Relaxed crystal structures

Co2AlSi (Fm-3m), relaxed in r2SCAN:
{"group": "Fm-3m", "cell": {"a": 5.569}, "sites": [["Co", "8c", 0.25, 0.25, 0.25], ["Al", "4a", 0, 0, 0], ["Si", "4b", 0.5, 0.5, 0.5]]}

Fe5Co4Si3 (P3m1), relaxed in r2SCAN:
{"group": "P3m1", "cell": {"a": 3.939, "c": 9.655}, "sites": [["Si", "1a", 0, 0, 0], ["Co", "1b", "1/3", "2/3", 0.089], ["Fe", "1c", "2/3", "1/3", 0.1673], ["Co", "1a", 0, 0, 0.252], ["Si", "1b", "1/3", "2/3", 0.3382], ["Co", "1c", "2/3", "1/3", 0.4165], ["Fe", "1a", 0, 0, 0.5034], ["Fe", "1b", "1/3", "2/3", 0.5856], ["Si", "1c", "2/3", "1/3", 0.6689], ["Co", "1a", 0, 0, 0.7517], ["Fe", "1b", "1/3", "2/3", 0.836], ["Fe", "1c", "2/3", "1/3", 0.9197]]}

FeCoGaSi (F-43m), relaxed in r2SCAN:
{"group": "F-43m", "cell": {"a": 5.605}, "sites": [["Si", "4a", 0, 0, 0], ["Ga", "4b", 0.5, 0.5, 0.5], ["Co", "4c", 0.25, 0.25, 0.25], ["Fe", "4d", 0.75, 0.75, 0.75]]}

Co4BeGaSi2 (P4/mmm), relaxed in r2SCAN:
{"group": "P4/mmm", "cell": {"a": 3.849, "c": 5.542}, "sites": [["Be", "1a", 0, 0, 0], ["Ga", "1d", 0.5, 0.5, 0.5], ["Si", "1c", 0.5, 0.5, 0], ["Si", "1b", 0, 0, 0.5], ["Co", "4i", 0, 0.5, 0.2414]]}

Co4BeGaSi2 (R-3m), relaxed in r2SCAN:
{"group": "R-3m", "cell": {"a": 3.855, "c": 19.088}, "sites": [["Be", "3a", 0, 0, 0], ["Ga", "3b", 0, 0, 0.5], ["Si", "6c", 0, 0, 0.2538], ["Co", "6c", 0, 0, 0.121], ["Co", "6c", 0, 0, 0.3728]]}

CoNiBeSi (P42/mmc), relaxed in r2SCAN:
{"group": "P4_2/mmc", "cell": {"a": 3.77, "c": 5.448}, "sites": [["Co", "2e", 0, 0, 0.25], ["Ni", "2f", 0.5, 0.5, 0.25], ["Be", "2c", 0, 0.5, 0], ["Si", "2d", 0, 0.5, 0.5]]}

CoNiBeSi (R-3m), relaxed in r2SCAN:
{"group": "R-3m", "cell": {"a": 3.8, "c": 18.581}, "sites": [["Be", "3a", 0, 0, 0], ["Be", "3b", 0, 0, 0.5], ["Si", "6c", 0, 0, 0.2524], ["Ni", "6c", 0, 0, 0.1256], ["Co", "6c", 0, 0, 0.3762]]}
